Relaxed structures: amorphous Si66Al17Y17 oxynitride with 22% N

A learned potential made each cell by melting and quenching, and DFT then relaxed it at 0 K.

A cell of the glass, with its volume free (Al7N14O50Si25Y7), relaxed in r2SCAN+rVV10:
103
Lattice="10.8612 0 0 0 10.8612 0 0 0 10.8612" pbc="T T T"
O 6.101 0.911 0.029
O 2.312 4.543 0.074
O 0.376 7.099 0.08
O 8.162 7.279 0.197
O 7.818 4.512 0.273
O 3.071 7.887 0.334
O 9.034 2.27 0.55
Si 10.409 1.431 0.731
O 6.721 9.347 0.718
O 0.564 2.713 0.879
Si 2.835 9.311 1.031
Si 1.702 3.808 1.377
Si 7.885 8.392 1.362
Si 10.663 10.06 1.367
Y 4.379 1.059 1.544
O 9.417 9.015 1.505
Al 0.11 6.546 1.651
O 5.631 3.16 1.836
N 1.322 9.48 1.93
O 4.142 9.675 1.908
O 10.216 0.599 2.128
O 2.784 2.935 2.235
Y 9.434 3.861 2.296
O 9.414 6.142 2.35
N 0.84 4.931 2.361
N 7.242 7.708 2.753
O 7.38 4.919 2.858
O 0.817 7.303 3.141
Si 6.124 3.914 3.163
Si 8.08 6.378 3.289
Y 5.206 8.517 3.49
Si 1.326 8.875 3.543
N 3.601 0.999 3.796
O 0.998 1.955 3.819
Si 2.563 2.262 3.76
O 2.874 5.942 3.836
O 5.08 4.905 3.931
Si 1.254 5.827 3.863
O 6.697 2.85 4.222
O 5.736 10.386 4.211
N 2.828 8.826 4.281
N 9.745 3.545 4.363
O 0.11 9.458 4.419
Si 3.676 4.874 4.743
O 9.724 0.871 4.831
O 2.954 3.449 4.796
Si 10.623 2.209 4.871
O 8.503 6.147 4.857
Si 4.627 0.412 4.969
O 8.393 9.557 5.097
N 0.646 5.761 5.432
Si 9.856 10.229 5.355
Al 9.827 4.972 5.456
O 6.19 7.981 5.529
Si 6.4 2.729 5.828
O 5.252 1.599 5.885
Si 2.958 9.039 5.893
Si 7.237 9.095 6.132
O 0.453 2.339 6.317
O 3.54 5.388 6.285
N 4 10.225 6.417
O 7.814 2.219 6.503
N 5.947 4.165 6.567
Y 7.144 6.226 6.754
O 2.235 8.046 6.857
O 10.285 10.141 6.905
O 6.549 10.34 6.94
Al 1.385 6.49 7.001
N 9.153 4.637 7.173
O 8.011 8.223 7.294
Si 4.66 4.824 7.411
Si 8.524 3.074 7.651
Si 5.151 10.572 7.726
O 5.233 6.284 7.919
Al 0.588 2.402 7.997
N 10.718 6.861 8.231
O 4.754 1.119 8.362
O 1.299 3.898 8.493
O 9.743 2.371 8.576
Si 9.644 5.584 8.558
Y 9.533 9.158 8.582
O 1.814 1.254 8.726
N 3.919 3.949 8.705
O 8.045 6.079 8.938
N 2.349 6.362 8.887
Al 3.457 2.052 9.011
O 7.508 3.223 8.956
O 1.11 8.961 9.236
O 5.386 9.628 9.17
Si 2.438 4.699 9.297
Si 1.025 7.324 9.483
O 7.986 10.316 9.5
Y 4.448 7.429 9.612
Al 1.469 10.64 9.713
O 10.016 4.709 9.865
Al 8.878 3.397 10.099
Si 6.611 10.372 10.279
Y 5.729 3.311 10.458
O 5.818 5.964 10.543
Si 7.431 5.965 10.479
N 10.804 0.049 10.681
O 3.819 2.265 10.692
O 2.825 10.549 10.812

A cell of the glass, with its volume free (Al6N14O49Si26Y6), relaxed in r2SCAN+rVV10:
101
Lattice="10.9948 0 0 0 10.9948 0 0 0 10.9948" pbc="T T T"
Si 6.459 3.057 0.177
O 0.801 10.471 0.203
O 1.657 7.968 0.27
Si 9.105 1.352 0.442
O 4.925 2.587 0.428
Si 3.123 7.305 0.507
O 8.779 10.787 0.537
O 9.587 8.082 0.612
O 4.347 8.464 0.578
O 6.944 8.978 0.553
O 6.032 6.454 0.939
O 2.79 0.88 1.095
Si 5.839 8.048 1.303
Al 8.544 9.269 1.325
N 7.134 3.948 1.497
O 3.249 6.394 1.818
O 9.068 2.033 1.891
Si 6.56 5.455 2.146
O 9.763 4.7 2.178
Si 8.613 3.509 2.278
Si 2.476 0.655 2.678
N 5.898 8.231 2.959
N 7.835 6.16 3.111
O 8.368 9.45 3.073
N 1.297 1.713 3.189
Si 9.498 5.932 3.239
O 3.949 1.037 3.33
O 2.188 10.143 3.276
N 5.437 5.64 3.433
Si 3.736 5.901 3.384
O 10.398 7.196 3.527
O 8.385 3.266 3.848
O 2.976 4.542 3.776
Si 6.872 9.285 3.818
O 6.311 10.784 4.118
Si 6.598 6.801 4.2
Si 0.379 1.193 4.509
O 3.421 7.042 4.49
O 10.202 0.087 4.634
Si 4.904 0.454 4.591
Y 3.01 2.739 4.797
O 9.905 5.071 4.793
Y 9.877 8.886 4.816
Si 2.365 10.163 4.927
Si 9.356 3.45 5.102
N 7.165 8.23 5.14
O 3.962 10.222 5.23
N 10.773 2.55 5.404
O 1.672 0.575 5.48
N 4.985 1.835 5.473
O 1.577 8.918 5.556
O 6.887 5.788 5.709
Al 2.457 7.416 5.848
Si 10.565 5.926 6.13
O 1.119 6.347 6.135
N 8.295 3.248 6.368
O 9.547 7.113 6.395
Si 7.263 4.5 6.631
Y 9 0.986 6.947
O 9.526 9.679 6.893
Al 0.434 3.121 7.038
Al 5.706 1.879 7.081
O 2.185 2.913 7.154
O 10.737 4.736 7.218
O 5.869 3.804 7.253
Y 7.36 7.56 7.258
O 3.135 7.221 7.495
O 6.973 0.845 7.702
O 7.859 5.381 7.941
O 10.487 2.176 8.15
O 5.359 6.075 8.236
O 4.475 1.933 8.271
Si 9.799 9.545 8.486
Si 3.071 2.647 8.553
Si 4.347 7.331 8.604
Si 5.235 4.502 8.653
Y 1.424 5.841 8.68
O 3.639 4.227 8.843
N 5.392 8.63 8.78
O 0.257 9.113 9.033
O 9.185 10.952 8.96
O 8.771 8.344 9.055
O 0.872 3.921 9.403
Si 7.95 4.876 9.508
O 2.702 9.535 9.523
Si 10.541 3.026 9.579
O 10.714 6.578 9.62
O 9.149 3.853 9.721
Y 7.032 10.693 9.748
N 6.421 4.134 9.825
N 2.581 1.823 9.928
O 3.449 6.706 9.964
Al 4.352 9.593 9.961
Si 9.426 7.269 10.245
Si 1.321 9.281 10.291
O 8.199 6.206 10.363
N 5.03 0.128 10.525
O 7.575 1.851 10.79
N 10.575 1.901 10.807
Si 3.963 1.336 10.882
Al 1.237 1.139 10.981

A cell of the glass, with its volume free (Al7N14O50Si25Y7), relaxed in r2SCAN+rVV10:
103
Lattice="10.952 0 0 0 10.952 0 0 0 10.952" pbc="T T T"
O 0.195 2.977 0.038
Si 1.433 4.14 0.087
N 5.585 9.284 0.25
Al 9.642 10.716 0.353
O 7.881 10.76 0.43
Si 1.75 7.909 0.518
O 3.268 7.435 0.553
O 6.215 5.75 0.724
O 9.935 9.039 0.871
O 3.263 0.652 1.064
O 8.946 5.097 1.244
Si 4.67 1.512 1.288
Y 9.111 2.885 1.428
N 0.587 7.069 1.538
N 1.524 9.381 1.456
O 10.099 0.79 1.682
O 1.729 4.574 1.664
Al 7.33 5.186 1.926
Si 5.474 9.786 1.851
O 5.642 0.419 2.04
Si 0.038 8.687 2.035
Si 2.584 10.526 2.051
O 7.039 3.434 2.379
O 4.457 2.628 2.479
O 3.885 9.505 2.52
Si 1.288 5.853 2.558
O 6.505 8.959 2.758
Al 0.185 1.102 3.004
O 10.793 2.838 3.018
O 1.816 0.413 3.218
Si 5.74 3.035 3.367
O 2.488 6.553 3.456
O 10.499 8.743 3.532
O 7.604 5.847 3.585
O 0.118 5.339 3.657
Al 3.314 8.13 3.776
O 5.455 4.519 4.102
Si 0.441 3.76 4.24
O 4.882 7.617 4.311
Si 6.123 8.695 4.328
O 2.032 3.717 4.369
Y 9.347 7.154 4.355
O 10.636 0.614 4.595
N 6.058 1.922 4.607
Si 6.857 5.047 4.825
O 5.49 10.117 4.845
O 2.386 9.043 4.874
N 7.484 8.187 5.135
O 7.777 3.739 5.175
Y 3.102 5.202 5.45
Si 5.325 0.621 5.462
Y 1.714 10.807 5.614
N 10.668 3.11 5.661
Si 10.038 1.52 5.813
O 3.744 0.836 5.892
O 8.472 1.444 6.029
Si 7.103 2.339 5.975
O 10.062 6.291 6.119
O 4.324 3.645 6.427
N 6.685 5.75 6.367
Si 6.917 7.456 6.516
O 6.177 1.009 6.804
N 1.33 4.957 6.946
O 10.706 0.552 6.978
Al 3.54 2.218 7.037
O 1.821 2.233 7.102
Si 0.667 3.408 7.135
O 5.562 8.193 7.057
O 4.169 6.014 7.314
Si 0.309 6.25 7.28
O 6.919 3.23 7.433
O 1.24 7.595 7.373
Al 5.435 4.565 7.453
Y 8.717 4.815 7.616
O 8.012 7.641 7.687
Si 4.565 7.386 8.023
O 1.375 10.044 8.112
N 10.387 3.17 8.286
O 9.815 9.359 8.26
Si 10.788 10.661 8.375
O 10.218 6.183 8.53
O 4.248 2.061 8.606
Si 1.838 8.514 8.563
Si 8.272 8.95 8.592
N 3.487 8.383 8.824
N 7.164 10.197 8.878
Y 6.658 1.493 9.066
N 5.276 4.402 9.315
O 7.774 5.471 9.506
O 5.489 7.001 9.455
Si 10.236 2.297 9.696
N 10.47 0.563 9.771
Si 4.317 3.103 9.894
O 1.087 8.178 9.994
Si 6.252 5.554 10.067
O 8.134 8.317 10.164
O 8.678 2.437 10.272
O 2.812 3.492 10.443
O 0.849 5.436 10.361
Al 4.44 8.124 10.432
Si 7.105 9.65 10.503
Y 9.849 6.48 10.622
N 5.313 2.139 10.871

A cell of the glass, with its volume free (Al6N14O49Si26Y6), relaxed in r2SCAN+rVV10:
101
Lattice="10.9742 0 0 0 10.9742 0 0 0 10.9742" pbc="T T T"
O 8.218 3.315 0.128
Si 3.723 9.691 0.162
O 10.281 9.79 0.153
Si 9.886 0.404 0.341
O 4.301 5.71 0.448
Si 7.881 6.539 0.413
O 2.778 1.697 0.511
O 3.474 8.193 0.638
O 8.44 8.146 0.662
Si 2.928 4.664 0.927
Y 7.017 9.967 0.865
Si 1.788 0.552 1.03
O 0.261 0.996 1.091
O 0.188 7.476 1.084
Si 9.978 8.59 1.205
N 8.476 0.623 1.273
O 6.226 2.565 1.331
O 4.661 10.456 1.323
Al 8.221 2.402 1.647
Si 3.852 6.922 1.562
N 2.365 6.016 1.818
O 3.871 3.774 1.919
O 10.579 5.144 2.047
N 7.728 5.971 2.011
Si 0.722 6.373 2.194
O 2.378 10.959 2.442
Si 5.11 2.96 2.505
N 5.121 7.328 2.57
Si 3.975 0.106 2.76
Si 9.083 5.114 2.821
N 9.878 9.1 2.781
O 4.507 1.571 3.034
N 8.563 3.474 3.091
Si 6.775 6.943 3.06
N 7.117 8.752 3.328
O 5.937 3.651 3.704
O 0.741 6.954 3.697
Si 8.636 9.377 3.834
Al 5.273 8.685 3.861
O 4.471 10.169 3.93
O 9.278 6.077 4.081
Si 7.435 3.351 4.371
Y 0.61 9.322 4.394
O 6.724 6.388 4.552
O 1.126 0.356 4.763
Al 10.688 6.355 5.028
O 7.222 1.897 5.127
O 2.457 8.584 5.112
N 9.227 10.121 5.16
O 4.967 7.993 5.439
O 7.936 4.306 5.558
O 1.124 2.802 5.89
O 10.842 4.981 5.99
O 10.787 7.802 6.025
Si 1.161 1.198 6.079
Al 6.274 6.974 6.108
Si 3.479 8.109 6.202
Si 6.929 1.664 6.721
O 3.337 6.568 6.687
Si 9.333 10.642 6.749
O 2.618 1.069 6.905
O 4.038 3.922 6.914
Si 0.694 3.989 6.9
O 5.375 1.198 7.026
N 10.8 0.681 7.143
Si 7.667 4.515 7.138
O 6.929 8.242 7.149
O 6.55 5.701 7.279
O 3.865 9.213 7.34
N 7.89 0.417 7.386
Al 3.944 2.252 7.379
O 7.17 3.031 7.59
Si 3.298 5.21 7.616
Si 10.853 8.27 7.593
O 9.557 9.305 7.739
O 1.241 8.99 7.93
N 1.711 4.77 7.968
O 8.842 5.116 8.044
Y 5.876 9.915 7.96
O 10.65 3.199 8.094
Y 2.474 10.507 8.517
Si 10.746 1.622 8.602
O 10.475 7.104 8.621
Y 8.187 7.171 8.614
O 4.207 5.762 8.901
O 3.662 2.207 9.113
Al 7.967 0.575 9.265
O 1.246 1.577 9.38
Y 10.81 5.113 9.479
N 9.657 1.057 9.744
O 4.404 9.946 9.733
O 7.315 9.949 9.719
O 6.627 1.532 9.879
Si 5.321 5.639 10.046
Si 2.434 2.547 10.095
O 5.789 4.081 10.101
N 6.556 6.74 10.332
O 9.115 5.96 10.568
Si 6.712 2.916 10.67
N 1.961 4.048 10.715
O 2.185 10.288 10.957

A cell of the glass, with its volume free (Al7N14O50Si25Y7), relaxed in r2SCAN+rVV10:
103
Lattice="10.9463 0 0 0 10.9463 0 0 0 10.9463" pbc="T T T"
O 8.603 2.991 0.232
N 2.24 4.46 0.545
Y 3.895 8.924 0.59
Y 7.956 7.647 0.799
Si 1.977 6.095 0.982
O 3.476 6.792 1.131
Si 0.015 1.224 1.186
Al 2.688 2.782 1.18
N 10.349 4.869 1.243
O 5.516 10.756 1.199
Y 6.751 2.258 1.325
Si 9.429 3.514 1.544
O 10.179 10.788 1.525
O 1.649 1.221 1.58
O 4.465 2.5 1.565
O 6.599 6.041 1.975
O 10.255 2.299 2.22
Al 4.885 6.613 2.324
O 2.134 9.418 2.394
O 7.713 0.741 2.487
O 8.103 3.909 2.488
N 1.242 6.521 2.539
O 5.202 8.333 2.502
O 8.276 9.183 2.544
Si 10.61 5.708 2.697
Si 9.017 10.683 2.711
O 9.034 6.437 2.908
Al 2.226 0.154 2.973
Si 7.652 5.412 3.062
Si 4.129 2.282 3.199
O 2.708 3.095 3.165
Y 6.047 10.113 3.248
O 3.921 0.659 3.338
Si 1.636 8.097 3.271
O 4.296 5.418 3.454
N 10.846 4.616 3.873
O 3.116 7.765 3.957
O 5.333 2.864 4.08
O 0.399 8.282 4.232
N 9.668 10.692 4.231
O 1.324 0.624 4.317
Y 2.179 4.97 4.396
N 6.981 5.246 4.567
Al 5.257 4.572 4.669
Y 9.237 8.478 4.708
Si 10.835 0.607 5.02
O 7.194 9.706 5.078
O 10.279 2.167 5.249
Si 10.383 3.825 5.236
Si 3.791 8.149 5.379
O 4.01 9.761 5.678
O 5.207 7.412 5.769
O 3.921 4.551 5.93
O 8.853 6.779 5.884
Si 7.987 5.448 5.977
O 0.816 4.228 6.097
N 8.986 4.084 6.175
O 2.627 7.445 6.267
O 0.123 0.012 6.544
O 7.877 1.069 6.536
Si 7.475 10.426 6.484
Al 8.997 2.417 6.993
O 6.777 5.617 7.094
O 5.988 10.566 7.209
Si 5.709 6.808 7.263
O 8.578 9.47 7.259
Si 4.329 10.3 7.278
Si 3.874 4.596 7.636
Al 0.626 3.899 7.784
Si 3.069 7.462 7.839
N 10.654 2.298 7.933
Si 0.088 0.666 8.036
N 3.913 0.823 7.999
N 4.271 6.261 8.027
O 3.75 8.946 8.05
Y 6.166 1.922 8.091
O 5.047 3.637 8.112
O 6.346 8.016 8.104
N 2.351 4.282 8.34
O 8.193 2.678 8.588
O 1.694 7.237 8.564
Si 9.219 9.468 8.841
O 9.773 0.049 8.877
O 1.43 0.302 8.863
O 10.56 8.575 9.119
Si 2.826 0.968 9.276
Al 9.681 2.708 9.622
N 0.03 4.306 9.577
Si 6.487 8.681 9.567
O 5.458 9.963 9.678
Si 0.983 8.021 9.8
Si 1.821 3.97 9.912
N 8.04 9.118 9.962
O 2.484 2.401 10.168
O 6.048 1.583 10.282
O 9.005 6.307 10.419
O 2.052 8.969 10.494
O 3.567 0.299 10.621
Si 10.416 5.593 10.622
Si 5.208 0.278 10.65
O 10.803 1.772 10.669
O 5.91 7.779 10.795
N 0.749 6.721 10.88

A cell of the glass, with its volume free (Al6N14O49Si26Y6), relaxed in r2SCAN+rVV10:
101
Lattice="10.6272 0 0 0 10.6272 0 0 0 10.6272" pbc="T T T"
Al 4.55 3.187 0.143
Si 7.471 3.753 0.078
N 0.907 9.738 0.071
O 8.218 5.237 0.347
Si 2.118 5.628 0.322
O 6.856 9.961 0.291
Al 5.076 10.597 0.321
O 5.643 1.635 0.482
Si 6.559 5.923 0.461
O 10.339 2.568 0.815
O 2.804 1.116 0.969
Y 8.093 1.091 1.03
Al 9.689 5.737 1.285
O 7.525 3.102 1.596
Si 0.542 9.48 1.73
O 4.547 9.8 1.785
O 4.206 3.502 2.033
O 2.332 5.473 1.961
N 6.192 6.015 2.071
O 9.595 9.913 2.11
O 8.846 6.988 2.215
Si 10.502 2.973 2.371
O 1.106 0.171 2.541
Si 2.239 1.318 2.479
O 10.021 4.533 2.584
O 0.998 8.198 2.582
Si 2.814 4.1 2.672
N 1.603 2.869 2.757
Si 7.44 6.641 2.993
Y 6.23 3.873 3.129
N 9.579 1.865 3.231
Si 4.519 10.407 3.231
O 5.842 0.718 3.399
Si 9.79 0.248 3.527
O 3.319 0.846 3.589
O 7.825 5.308 3.917
N 6.918 7.944 4.053
Al 0.619 7.569 4.17
O 3.15 4.369 4.282
O 4.555 6.598 4.294
O 4.401 9.223 4.324
N 8.21 10.525 4.261
Al 9.494 5.184 4.544
O 0.495 5.898 4.566
O 9.618 8.123 4.617
Si 6.81 0.822 4.692
Si 5.327 7.956 4.727
Si 8.187 8.873 4.7
O 0.074 10.489 4.832
N 7.04 2.453 4.993
Si 4.047 5.392 5.245
O 9.914 3.809 5.496
O 5.408 4.479 5.5
Y 9.436 1.795 5.807
O 1.36 8.019 5.853
Y 1.352 3.973 6.043
O 6.207 10.599 5.971
O 8.84 6.119 6.11
Si 6.346 3.319 6.248
O 0.903 1.853 6.333
O 5.293 7.977 6.348
O 8.089 8.922 6.359
Y 1.662 10.519 6.439
N 3.06 5.788 6.49
Si 2.134 7.018 7.003
Y 9.925 7.854 6.956
O 3.539 0.637 7.089
O 7.516 4.007 7.143
Si 7.273 10.177 7.153
O 5.431 2.509 7.276
O 8.276 0.742 7.399
Si 8.051 5.496 7.366
O 2.828 3.172 7.591
Si 3.998 1.99 7.759
O 0.819 6.262 7.793
O 6.824 6.449 7.766
Si 5.854 7.737 7.832
O 2.506 8.216 8.043
O 0.136 9.677 8.019
N 6.661 9.163 8.396
O 9.153 5.67 8.564
N 0.468 3.658 8.729
O 4.717 7.448 8.921
Si 0.063 5.292 9.015
Si 2.136 3.107 9.153
O 1.502 1.461 9.437
O 3.896 2.117 9.386
Si 3.378 8.198 9.459
Si 10.237 9.871 9.542
Al 10.116 2.353 9.72
O 9.037 8.739 9.745
O 8.335 2.787 9.782
O 9.519 0.649 9.864
Si 7.386 8.806 9.915
N 3.598 9.849 9.906
Si 2.264 0.212 10.322
N 2.798 4.178 10.305
N 5.954 4.452 10.39
O 6.872 7.358 10.386
O 2.775 7.08 10.489
N 0.401 5.797 10.61
